Relaxed structures from a DFT study of the gas-phase ligand exchange WF6 + Zn(C2H5)2 → W(C2H5)F5 + Zn(C2H5)F

They can include metastable forms and fragments. Learned potentials proposed many of the starting structures.

The products' complex (4 C, 6 F, 10 H, 1 W and 1 Zn atoms, singlet), relaxed in ωB97X-D3(BJ):
22
pbc="F F F"
W 0.119 1.454 -1.217
F 1.688 0.305 -0.681
F 0.745 2.072 0.601
F -0.595 0.153 0.052
F -0.866 2.994 -0.917
F 1.252 2.651 -2.056
F 0.463 0.454 -2.735
Zn 1.267 0.236 1.324
C 1.738 -0.729 2.947
H 1.234 -0.23 3.791
H 2.82 -0.595 3.116
C 1.381 -2.222 2.911
H 0.3 -2.382 2.768
H 1.897 -2.749 2.093
H 1.662 -2.728 3.851
C -1.831 1.012 -1.984
H -1.858 1.696 -2.854
H -2.533 1.399 -1.233
C -2.147 -0.421 -2.371
H -1.495 -0.787 -3.176
H -3.19 -0.488 -2.724
H -2.048 -1.095 -1.506
